Relaxed structures from a DFT study of C on Al's site next to C on O's site in Al2O3 (R-3c)

They can include metastable forms, forms that only their symmetry keeps from distorting, and reference structures, such as a clean host or a free molecule. Many lattices were held, and may come from another functional. Learned potentials proposed many of the starting structures, and made any amorphous part.

A supercell with the defect (75 Al, 2 C and 113 O atoms, charge -1), relaxed in r2SCAN:
190
Lattice="4.7596 10.9917 -4.3321 7.1393 -9.6178 -4.3321 -11.8989 -1.374 -4.3321" pbc="T T T"
Al -0.005 -0.001 -11.06
Al -0.003 -2.752 -10.585
Al -2.378 1.38 -10.59
Al 2.381 1.374 -10.567
O -0.925 -4.135 -9.755
O 1.659 -2.874 -9.762
O -0.738 -1.266 -9.755
O 4.037 -1.273 -9.761
O 1.453 -0.004 -9.759
O 6.225 -0.006 -9.755
O -0.736 1.264 -9.754
O 4.041 1.259 -9.758
O -3.114 2.864 -9.75
O 1.649 2.867 -9.757
O -0.936 4.127 -9.755
O -3.118 5.391 -9.75
O -3.121 -5.362 -9.732
O -3.105 -2.853 -9.746
O -3.295 0.004 -9.747
O -3.281 -8.181 -9.649
Al -4.78 -5.477 -8.891
Al 0 -5.505 -8.908
Al -2.374 -1.368 -8.9
Al 2.385 -1.368 -8.913
Al 7.139 -1.367 -8.904
Al -4.761 2.739 -8.91
Al 0.002 2.744 -8.903
Al 4.754 2.747 -8.908
Al -2.388 6.876 -8.91
Al -4.755 -8.234 -8.418
Al -2.386 -4.114 -8.42
Al 2.38 -4.124 -8.429
Al -4.758 -0.003 -8.432
Al 0.02 0.004 -8.406
Al 4.75 0.012 -8.411
Al 9.525 0 -8.425
Al -2.383 4.121 -8.427
Al 2.376 4.1 -8.408
Al -4.773 8.243 -8.397
O 0.912 -1.43 -7.651
O -3.839 -9.616 -7.566
O -1.641 -8.357 -7.558
O -6.41 -8.342 -7.58
O 0.732 -6.764 -7.588
O -4.047 -6.736 -7.565
O -6.232 -5.469 -7.582
O -1.463 -5.503 -7.595
O 3.3 -5.493 -7.584
O -4.045 -4.212 -7.582
O 0.724 -4.247 -7.592
O 5.494 -4.222 -7.581
O 3.122 -2.652 -7.588
O -6.476 -2.585 -7.566
O -1.653 -2.642 -7.578
O 7.872 -2.631 -7.58
O -3.839 -1.371 -7.579
O 5.686 -1.366 -7.577
O 10.435 -1.394 -7.586
O -6.405 -0.11 -7.568
O -1.645 -0.117 -7.577
O 3.112 -0.13 -7.617
O 7.877 -0.108 -7.58
O -4.027 1.48 -7.577
O 0.718 1.498 -7.609
O 5.537 1.496 -7.635
O 10.25 1.485 -7.581
O -6.23 2.72 -7.576
O 3.323 2.748 -7.613
O -1.474 2.751 -7.581
O 8.071 2.757 -7.585
O -4.041 4.005 -7.587
O 0.693 4.047 -7.642
O 5.499 4.021 -7.582
O -6.422 5.585 -7.582
O -1.66 5.614 -7.588
O 3.103 5.599 -7.577
O -3.841 6.868 -7.587
O 0.916 6.873 -7.585
O -6.421 8.114 -7.564
O -1.653 8.137 -7.595
O -4.028 9.724 -7.565
Al -7.139 -6.858 -6.741
Al -2.385 -6.866 -6.729
Al 2.389 -6.873 -6.743
Al 9.518 -2.764 -6.743
Al -4.768 -2.731 -6.742
Al 0.006 -2.749 -6.745
Al 4.765 -2.738 -6.737
Al -7.105 1.346 -6.7
Al -2.367 1.369 -6.729
Al 7.144 1.381 -6.746
Al -4.767 5.489 -6.744
Al -0.003 5.493 -6.748
Al 4.752 5.488 -6.737
Al -2.374 9.615 -6.728
Al 2.379 1.368 -6.565
Al -4.762 -5.49 -6.25
Al 0.002 -5.498 -6.261
Al 4.759 -5.485 -6.26
Al 2.38 -1.388 -6.299
Al 7.143 -1.359 -6.252
Al -4.747 2.741 -6.258
Al 0.003 2.745 -6.277
Al 4.76 2.743 -6.288
Al -2.38 6.865 -6.26
Al 2.374 6.868 -6.257
Al 7.128 6.863 -6.26
Al 2.389 -9.618 -6.248
Al -7.108 -1.361 -6.222
Al -2.357 -1.375 -6.241
Al -9.549 2.772 -6.207
O 1.607 0.012 -5.584
O 1.624 2.743 -5.575
O 3.929 1.371 -5.544
O 4.036 -9.726 -5.41
O 1.657 -8.123 -5.426
O 6.416 -8.118 -5.396
O -0.918 -6.863 -5.425
O 3.843 -6.861 -5.415
O -3.107 -5.597 -5.425
O 1.655 -5.608 -5.422
O 6.409 -5.585 -5.416
O -5.498 -3.998 -5.424
O -0.734 -4.023 -5.419
O 4.031 -3.999 -5.414
O 1.46 -2.778 -5.441
O -8.069 -2.733 -5.433
O -3.301 -2.747 -5.413
O 6.213 -2.725 -5.406
O -5.471 -1.476 -5.405
O -0.716 -1.496 -5.407
O 4.017 -1.466 -5.396
O -7.851 0.095 -5.365
O -3.095 0.108 -5.41
O 6.417 0.119 -5.41
O -5.671 1.368 -5.404
O -0.903 1.374 -5.397
O -7.871 2.615 -5.427
O -3.103 2.633 -5.416
O 6.424 2.64 -5.425
O -5.49 4.219 -5.42
O -0.736 4.246 -5.422
O 4.022 4.208 -5.391
O -3.302 5.487 -5.423
O 1.451 5.51 -5.416
O 6.21 5.485 -5.413
O 4.021 6.742 -5.408
O -0.732 6.769 -5.419
O 6.41 8.333 -5.397
O 1.652 8.357 -5.415
O 3.842 9.611 -5.408
O -10.259 -1.526 -5.343
Al 4.769 -8.238 -4.572
Al -2.381 -4.129 -4.573
Al 2.376 -4.118 -4.58
Al -4.731 0.008 -4.555
Al 0.156 0.013 -4.576
Al 4.705 0.093 -4.625
Al 2.322 4.044 -4.629
Al -2.375 4.119 -4.576
Al 4.755 8.228 -4.569
Al -9.531 -0.002 -4.534
Al 2.382 -6.866 -4.096
Al -0.005 -2.757 -4.106
Al -4.752 -2.744 -4.089
Al 4.74 -2.71 -4.093
Al -7.137 1.361 -4.063
Al -2.329 1.362 -4.087
Al 0.005 5.509 -4.102
Al 4.743 5.463 -4.093
O 3.111 -5.373 -3.253
O 0.919 -4.136 -3.251
O -1.654 -2.871 -3.247
O 3.097 -2.832 -3.245
O -4.017 -1.262 -3.246
O 0.737 -1.338 -3.235
O -6.201 -0.003 -3.239
O -1.436 0.002 -3.228
O 3.187 0.206 -3.197
O -4.009 1.263 -3.249
C 1.002 1.32 -3.194
C 2.319 1.375 -3.209
O 3.072 2.595 -3.174
O -1.656 2.878 -3.247
O 0.948 4.17 -3.233
O 3.114 5.299 -3.228
Al -2.36 -1.372 -2.408
Al 2.336 -1.381 -2.37
Al 0.008 2.794 -2.421
Al 0.005 0.01 -1.937
